Relaxed structures from a DFT study of CH2C adsorbed on Ru(0001)

They can include metastable forms and reference structures, such as a clean host or a free molecule. Learned potentials proposed many of the starting structures, and made any amorphous part.

A slab (C2H2Ru64), relaxed in rev-vdW-DF2 with the first 32 atoms held:
68
Lattice="10.8425 0 0 -5.4212 9.3898 0 0 0 22.5" pbc="T T F"
Ru 0 1.565 6
Ru 2.711 1.565 6
Ru 5.421 1.565 6
Ru 8.132 1.565 6
Ru -1.355 3.912 6
Ru 1.355 3.912 6
Ru 4.066 3.912 6
Ru 6.777 3.912 6
Ru -2.711 6.26 6
Ru 0 6.26 6
Ru 2.711 6.26 6
Ru 5.421 6.26 6
Ru -4.066 8.607 6
Ru -1.355 8.607 6
Ru 1.355 8.607 6
Ru 4.066 8.607 6
Ru 1.355 0.783 8.138
Ru 4.066 0.783 8.138
Ru 6.777 0.783 8.138
Ru 9.487 0.783 8.138
Ru 0 3.13 8.138
Ru 2.711 3.13 8.138
Ru 5.421 3.13 8.138
Ru 8.132 3.13 8.138
Ru -1.355 5.477 8.138
Ru 1.355 5.477 8.138
Ru 4.066 5.477 8.138
Ru 6.777 5.477 8.138
Ru -2.711 7.825 8.138
Ru 0 7.825 8.138
Ru 2.711 7.825 8.138
Ru 5.421 7.825 8.138
Ru 1.362 8.598 10.245
Ru 0.014 1.562 10.268
Ru 2.707 1.564 10.269
Ru 5.431 1.564 10.272
Ru 8.135 1.566 10.272
Ru -1.35 3.907 10.271
Ru 1.362 3.897 10.27
Ru 4.074 3.906 10.272
Ru 6.782 3.91 10.267
Ru -2.703 6.258 10.268
Ru 0.009 6.261 10.273
Ru 2.71 6.259 10.276
Ru 5.426 6.258 10.27
Ru -4.057 8.603 10.27
Ru -1.339 8.598 10.27
Ru 4.063 8.603 10.271
Ru 1.356 0.767 12.333
Ru 4.036 0.805 12.323
Ru 9.527 0.807 12.325
Ru -0.005 3.125 12.329
Ru 2.724 3.127 12.331
Ru 5.417 3.138 12.334
Ru 8.142 3.141 12.332
Ru 1.356 5.428 12.329
Ru -1.349 5.481 12.339
Ru 4.061 5.481 12.337
Ru 6.779 5.479 12.331
Ru -2.68 7.825 12.335
Ru 5.396 7.824 12.334
Ru 6.779 0.839 12.377
Ru -0.071 7.782 12.414
Ru 2.786 7.786 12.409
C 1.359 8.537 13.606
C 6.776 0.198 14.546
H 5.85 0.462 15.068
H 7.698 0.466 15.073

A slab (C2H2Ru64), relaxed in rev-vdW-DF2 with the first 32 atoms held:
68
Lattice="10.8425 0 0 -5.4212 9.3898 0 0 0 22.5" pbc="T T F"
Ru 0 1.565 6
Ru 2.711 1.565 6
Ru 5.421 1.565 6
Ru 8.132 1.565 6
Ru -1.355 3.912 6
Ru 1.355 3.912 6
Ru 4.066 3.912 6
Ru 6.777 3.912 6
Ru -2.711 6.26 6
Ru 0 6.26 6
Ru 2.711 6.26 6
Ru 5.421 6.26 6
Ru -4.066 8.607 6
Ru -1.355 8.607 6
Ru 1.355 8.607 6
Ru 4.066 8.607 6
Ru 1.355 0.783 8.138
Ru 4.066 0.783 8.138
Ru 6.777 0.783 8.138
Ru 9.487 0.783 8.138
Ru 0 3.13 8.138
Ru 2.711 3.13 8.138
Ru 5.421 3.13 8.138
Ru 8.132 3.13 8.138
Ru -1.355 5.477 8.138
Ru 1.355 5.477 8.138
Ru 4.066 5.477 8.138
Ru 6.777 5.477 8.138
Ru -2.711 7.825 8.138
Ru 0 7.825 8.138
Ru 2.711 7.825 8.138
Ru 5.421 7.825 8.138
Ru -1.336 3.91 10.229
Ru 4.057 3.909 10.228
Ru 0.002 1.563 10.275
Ru 2.722 1.564 10.275
Ru 5.426 1.567 10.273
Ru 8.138 1.568 10.271
Ru 1.364 3.904 10.273
Ru 6.785 3.907 10.275
Ru -2.7 6.249 10.268
Ru 5.424 6.25 10.269
Ru 0.001 6.257 10.272
Ru 2.722 6.256 10.275
Ru -4.059 8.599 10.265
Ru -1.345 8.603 10.268
Ru 1.361 8.587 10.259
Ru 4.069 8.602 10.269
Ru 1.356 0.774 12.33
Ru 4.029 0.76 12.338
Ru 9.529 0.762 12.335
Ru -0.011 3.12 12.327
Ru 2.725 3.122 12.328
Ru -1.363 5.46 12.33
Ru 1.356 5.472 12.33
Ru 4.077 5.46 12.33
Ru 6.782 5.508 12.334
Ru -2.707 7.824 12.329
Ru -0.006 7.803 12.329
Ru 2.721 7.803 12.329
Ru 5.42 7.822 12.33
Ru 6.778 0.737 12.391
Ru 5.436 3.135 12.413
Ru 8.125 3.13 12.419
C 6.777 2.395 13.727
C 6.78 1.323 14.623
H 5.855 1.022 15.128
H 7.706 1.021 15.124
